Relaxed surfaces of AuBi9Nb4W4O36 (Pm)

Miller indices refer to the conventional cell with roughly a = 5.5 Å, b = 24.6 Å, c = 5.5 Å, beta = 90.1°. A slab's termination, or an adsorbate's site, needn't be the most stable one. Unless it was free, the lattice is the bulk crystal's, which may come from another functional.

A (010) slab with NH3 added as an adsorbate (Au2Bi18H3NNb8O72W8), relaxed in r2SCAN with the first 35 atoms held:
112
Lattice="5.5043 0 0 -0.0111 11.0731 0 0 0 39.1881" pbc="T T F"
Bi 4.324 8.374 5.871
O 3.777 10.444 6.31
O 2.31 8.037 6.386
O 4.676 6.409 6.949
O 2.61 3.921 7.615
O 5.4 8.967 7.642
O 0.244 1.071 7.671
O 5.371 3.827 7.792
Nb 4.169 0.013 8.002
Nb 3.925 5.205 8.108
Nb 1.616 8.221 8.144
Nb 1.248 2.638 8.199
O 2.93 1.328 8.31
O 2.468 6.518 8.628
O 2.696 9.577 8.721
O 4.472 5.207 9.922
O 4.781 10.65 9.863
O 1.11 2.693 10.006
O 0.772 7.883 9.982
Bi 4.315 8.646 10.752
Bi 1.184 5.88 10.852
Bi 1.274 0.146 10.986
Bi 4.231 3.017 11.053
O 0.088 9.731 12.217
O 5.491 1.415 12.282
O 2.737 1.479 12.306
O 2.821 4.187 12.303
O 2.621 6.966 12.259
O 5.415 6.98 12.313
O 2.778 9.804 12.27
O -0.004 4.17 12.352
Bi 1.461 8.435 13.401
Bi 4.002 0.203 13.499
Bi 1.459 2.96 13.462
Bi 4.006 5.771 13.461
O 3.855 2.387 14.705
O 1.601 5.402 14.662
O 3.83 8.004 14.665
O 1.665 11.028 14.679
O 0.12 3.88 16.208
O 0.126 9.435 16.184
W 1.354 0.106 16.446
O 5.377 1.108 16.396
W 4.148 2.871 16.431
W 1.332 5.637 16.428
O 5.363 6.66 16.353
W 4.152 8.422 16.402
O 2.957 4.194 16.522
O 2.961 9.745 16.538
O 2.535 6.952 16.717
O 2.54 1.426 16.789
O 1.198 5.092 18.33
O 4.345 8.173 18.327
Au 1.45 8.342 18.323
O 4.352 2.637 18.356
Au 1.456 2.808 18.359
O 1.193 10.627 18.358
O 2.54 6.957 19.905
O 2.551 1.41 19.973
O 2.964 4.203 20.148
W 1.348 5.642 20.241
O 2.955 9.73 20.152
W 1.344 0.098 20.255
O 5.377 1.123 20.333
W 4.158 2.883 20.285
O 5.372 6.647 20.297
W 4.144 8.407 20.257
O 0.131 3.898 20.498
O 0.116 9.415 20.477
O 3.843 2.468 22.023
O 1.667 5.48 22.008
O 3.838 7.945 21.987
O 1.606 10.928 22.023
Bi 4 0.238 23.222
Bi 3.978 5.75 23.206
Bi 1.471 8.517 23.237
Bi 1.459 2.935 23.277
O 2.614 1.443 24.409
O 5.41 1.444 24.385
O 2.792 4.267 24.409
O 2.702 7.023 24.398
O 5.448 6.969 24.431
O 0.021 9.722 24.379
O 2.836 9.738 24.388
O 0.094 4.196 24.474
Bi 4.257 8.548 25.678
Bi 1.182 0.325 25.809
Bi 1.234 5.75 25.756
Bi 4.287 3.1 25.88
O 0.72 2.31 26.747
O 4.735 5.112 26.787
O 1.003 8.146 26.756
O 4.536 10.757 26.791
O 2.605 4.08 27.954
O 2.537 1.073 28.06
O 2.92 6.887 28.305
Nb 1.547 2.72 28.528
Nb 4.113 5.551 28.637
Nb 1.201 8.195 28.608
Nb 3.918 10.83 28.57
O 5.325 3.49 29.05
O 0.173 6.567 28.97
O 5.366 9.395 29.003
O 2.613 9.538 28.969
O 4.685 0.918 29.794
O 2.234 2.527 30.305
O 3.671 4.99 30.382
Bi 4.242 2.896 30.805
H 2.265 6.713 30.82
N 1.754 7.598 30.86
H 2.331 8.282 31.335
H 0.911 7.442 31.398

A (010) slab with NH3 added as an adsorbate (Au2Bi18H3NNb8O72W8), relaxed in r2SCAN with the first 35 atoms held:
112
Lattice="5.5043 0 0 -0.0111 11.0731 0 0 0 39.1881" pbc="T T F"
Bi 4.324 8.374 5.871
O 3.777 10.444 6.31
O 2.31 8.037 6.386
O 4.676 6.409 6.949
O 2.61 3.921 7.615
O 5.4 8.967 7.642
O 0.244 1.071 7.671
O 5.371 3.827 7.792
Nb 4.169 0.013 8.002
Nb 3.925 5.205 8.108
Nb 1.616 8.221 8.144
Nb 1.248 2.638 8.199
O 2.93 1.328 8.31
O 2.468 6.518 8.628
O 2.696 9.577 8.721
O 4.472 5.207 9.922
O 4.781 10.65 9.863
O 1.11 2.693 10.006
O 0.772 7.883 9.982
Bi 4.315 8.646 10.752
Bi 1.184 5.88 10.852
Bi 1.274 0.146 10.986
Bi 4.231 3.017 11.053
O 0.088 9.731 12.217
O 5.491 1.415 12.282
O 2.737 1.479 12.306
O 2.821 4.187 12.303
O 2.621 6.966 12.259
O 5.415 6.98 12.313
O 2.778 9.804 12.27
O -0.004 4.17 12.352
Bi 1.461 8.435 13.401
Bi 4.002 0.203 13.499
Bi 1.459 2.96 13.462
Bi 4.006 5.771 13.461
O 3.856 2.389 14.704
O 1.606 5.396 14.666
O 3.828 8 14.669
O 1.668 11.021 14.678
O 0.123 3.875 16.213
O 0.129 9.429 16.186
O 5.361 6.651 16.35
W 1.353 0.101 16.444
O 5.375 1.1 16.39
W 4.148 2.866 16.432
W 1.331 5.632 16.431
W 4.152 8.419 16.406
O 2.96 4.19 16.531
O 2.963 9.743 16.544
O 2.531 6.951 16.72
O 2.537 1.424 16.786
O 1.198 5.096 18.338
O 4.348 8.156 18.325
Au 1.451 8.33 18.325
O 4.355 2.621 18.353
Au 1.457 2.804 18.36
O 1.193 10.627 18.358
O 2.545 6.952 19.932
O 2.556 1.405 19.972
O 2.968 4.196 20.144
O 2.97 9.732 20.124
W 1.348 5.639 20.246
W 1.352 0.089 20.251
O 5.387 1.112 20.341
W 4.159 2.875 20.281
O 5.374 6.647 20.315
W 4.152 8.407 20.262
O 0.135 3.888 20.488
O 0.132 9.407 20.47
O 3.852 2.459 22.017
O 1.65 5.439 22.014
O 3.833 7.989 21.996
O 1.633 10.9 22.018
Bi 3.997 0.23 23.226
Bi 1.462 3 23.24
Bi 4.031 5.726 23.237
Bi 1.517 8.528 23.236
O 2.61 1.457 24.404
O 5.406 1.455 24.396
O 0.069 4.199 24.421
O 2.835 4.241 24.359
O 2.725 7.025 24.436
O 0.065 9.729 24.406
O 2.857 9.749 24.386
O 5.451 6.98 24.451
Bi 4.317 8.53 25.705
Bi 1.197 0.342 25.794
Bi 4.281 3.062 25.771
Bi 1.272 5.915 25.873
O 4.469 10.893 26.697
O 0.692 2.315 26.797
O 4.701 5.144 26.751
O 0.93 7.958 26.779
O 2.585 4.036 28.025
O 2.498 1.068 28.149
O 2.866 6.804 28.226
Nb 4.138 5.543 28.538
Nb 3.979 10.866 28.489
Nb 1.492 2.704 28.561
Nb 1.272 8.215 28.751
O 5.429 9.516 28.819
O 2.699 9.508 28.856
O 0.087 6.58 28.954
O 5.282 3.627 29.138
O 4.797 1.013 29.675
O 2.206 2.536 30.361
O 3.623 5.049 30.496
N 1.546 7.759 30.716
Bi 4.233 2.789 30.809
H 2.783 5.443 30.771
H 0.965 7.118 31.235
H 2.178 8.261 31.324
